Relaxed structures from a DFT study of CH3N(CH2)CH2 adsorbed on Pt(111)

They can include metastable forms and reference structures, such as a clean host or a free molecule. Learned potentials proposed many of the starting structures, and made any amorphous part.

A slab (C3H7NPt76), relaxed in rev-vdW-DF2 with the first 38 atoms held:
87
Lattice="12.1874 0 0 -6.0937 10.5546 0 0 0 25" pbc="T T F"
Pt 0 0 6
Pt 4.811 0.555 6
Pt 9.622 1.111 6
Pt 2.245 1.667 6
Pt 7.056 2.222 6
Pt -0.321 2.777 6
Pt 4.49 3.333 6
Pt 9.301 3.889 6
Pt 1.924 4.444 6
Pt 6.735 5 6
Pt -0.641 5.555 6
Pt 4.169 6.111 6
Pt -3.207 6.666 6
Pt 1.604 7.222 6
Pt 6.414 7.777 6
Pt -0.962 8.333 6
Pt 3.849 8.888 6
Pt -3.528 9.444 6
Pt 1.283 9.999 6
Pt 3.207 0.37 8.283
Pt 8.018 0.926 8.283
Pt 0.641 1.481 8.283
Pt 5.452 2.037 8.283
Pt 10.263 2.592 8.283
Pt 2.886 3.148 8.283
Pt 7.697 3.703 8.283
Pt 0.321 4.259 8.283
Pt 5.132 4.814 8.283
Pt -2.245 5.37 8.283
Pt 2.566 5.925 8.283
Pt 7.377 6.481 8.283
Pt 0 7.036 8.283
Pt 4.811 7.592 8.283
Pt -2.566 8.147 8.283
Pt 2.245 8.703 8.283
Pt -5.132 9.258 8.283
Pt -0.321 9.814 8.283
Pt 4.49 10.369 8.283
Pt 1.626 0.171 10.535
Pt 6.427 0.747 10.53
Pt 11.243 1.295 10.532
Pt 3.863 1.844 10.533
Pt 8.684 2.418 10.539
Pt 1.297 2.953 10.531
Pt 6.11 3.524 10.537
Pt 3.545 4.631 10.53
Pt 8.359 5.191 10.54
Pt 5.774 6.3 10.537
Pt -4.154 7.955 10.542
Pt 5.456 9.061 10.536
Pt 2.906 10.185 10.531
Pt -1.256 4.101 10.568
Pt 0.969 5.74 10.558
Pt -1.573 6.853 10.601
Pt 3.165 7.401 10.623
Pt 0.648 8.518 10.559
Pt -1.896 9.601 10.57
Pt 4.842 0.59 12.829
Pt 9.664 1.124 12.833
Pt 2.28 1.656 12.831
Pt 7.092 2.248 12.83
Pt -0.286 2.753 12.825
Pt 4.534 3.34 12.832
Pt 9.331 3.897 12.838
Pt 1.997 4.405 12.795
Pt 6.772 5.011 12.834
Pt 4.219 6.106 12.849
Pt -3.186 6.674 12.837
Pt 6.442 7.787 12.839
Pt 3.895 8.906 12.848
Pt -3.502 9.452 12.841
Pt 1.344 10.059 12.794
Pt -6.058 10.553 12.828
Pt 1.627 7.229 12.949
Pt -0.59 5.5 12.954
Pt -0.932 8.4 12.952
C -0.008 5.824 14.899
N 0.701 7.122 14.919
C -0.29 8.222 14.897
H 0.672 5.033 15.24
H 0.187 9.148 15.238
H -0.917 5.871 15.52
H -1.162 7.965 15.52
H 2.431 6.427 15.908
H 2.222 8.203 15.905
C 1.703 7.242 16.006
H 1.193 7.183 16.982

A slab (C3H7NPt76), relaxed in rev-vdW-DF2 with the first 38 atoms held:
87
Lattice="12.1874 0 0 -6.0937 10.5546 0 0 0 25" pbc="T T F"
Pt 0 0 6
Pt 4.811 0.555 6
Pt 9.622 1.111 6
Pt 2.245 1.667 6
Pt 7.056 2.222 6
Pt -0.321 2.777 6
Pt 4.49 3.333 6
Pt 9.301 3.889 6
Pt 1.924 4.444 6
Pt 6.735 5 6
Pt -0.641 5.555 6
Pt 4.169 6.111 6
Pt -3.207 6.666 6
Pt 1.604 7.222 6
Pt 6.414 7.777 6
Pt -0.962 8.333 6
Pt 3.849 8.888 6
Pt -3.528 9.444 6
Pt 1.283 9.999 6
Pt 3.207 0.37 8.283
Pt 8.018 0.926 8.283
Pt 0.641 1.481 8.283
Pt 5.452 2.037 8.283
Pt 10.263 2.592 8.283
Pt 2.886 3.148 8.283
Pt 7.697 3.703 8.283
Pt 0.321 4.259 8.283
Pt 5.132 4.814 8.283
Pt -2.245 5.37 8.283
Pt 2.566 5.925 8.283
Pt 7.377 6.481 8.283
Pt 0 7.036 8.283
Pt 4.811 7.592 8.283
Pt -2.566 8.147 8.283
Pt 2.245 8.703 8.283
Pt -5.132 9.258 8.283
Pt -0.321 9.814 8.283
Pt 4.49 10.369 8.283
Pt 1.597 0.18 10.538
Pt 6.419 0.732 10.527
Pt 11.229 1.296 10.542
Pt 3.847 1.846 10.537
Pt 8.663 2.403 10.535
Pt 1.286 2.968 10.539
Pt 6.095 3.515 10.54
Pt -1.272 4.078 10.54
Pt 3.528 4.631 10.531
Pt 8.344 5.184 10.538
Pt 5.773 6.298 10.53
Pt -1.598 6.848 10.541
Pt -4.174 7.962 10.537
Pt -1.921 9.623 10.536
Pt 0.981 5.76 10.57
Pt 3.199 7.425 10.61
Pt 0.655 8.499 10.572
Pt 5.432 9.068 10.574
Pt 2.902 10.17 10.571
Pt 0.011 0.01 12.839
Pt 4.812 0.565 12.83
Pt 9.628 1.14 12.829
Pt 2.25 1.671 12.833
Pt 7.063 2.231 12.831
Pt -0.313 2.787 12.835
Pt 4.498 3.321 12.832
Pt 9.308 3.902 12.832
Pt 1.931 4.444 12.835
Pt 6.759 5 12.831
Pt -0.635 5.56 12.837
Pt 4.209 6.072 12.79
Pt -3.198 6.674 12.832
Pt 6.427 7.782 12.834
Pt -0.976 8.348 12.828
Pt -3.529 9.454 12.833
Pt 1.274 10.028 12.81
Pt 1.585 7.223 13.021
Pt 3.866 8.917 13.018
H 4.185 6.117 15.024
C 1.647 7.509 15.134
C 3.591 8.934 15.135
H 1.006 8.392 15.265
H 2.946 9.813 15.272
H 1.225 6.608 15.591
N 2.96 7.756 15.572
H 4.581 9.061 15.587
C 3.786 6.629 15.942
H 3.194 5.898 16.505
H 4.644 6.969 16.535
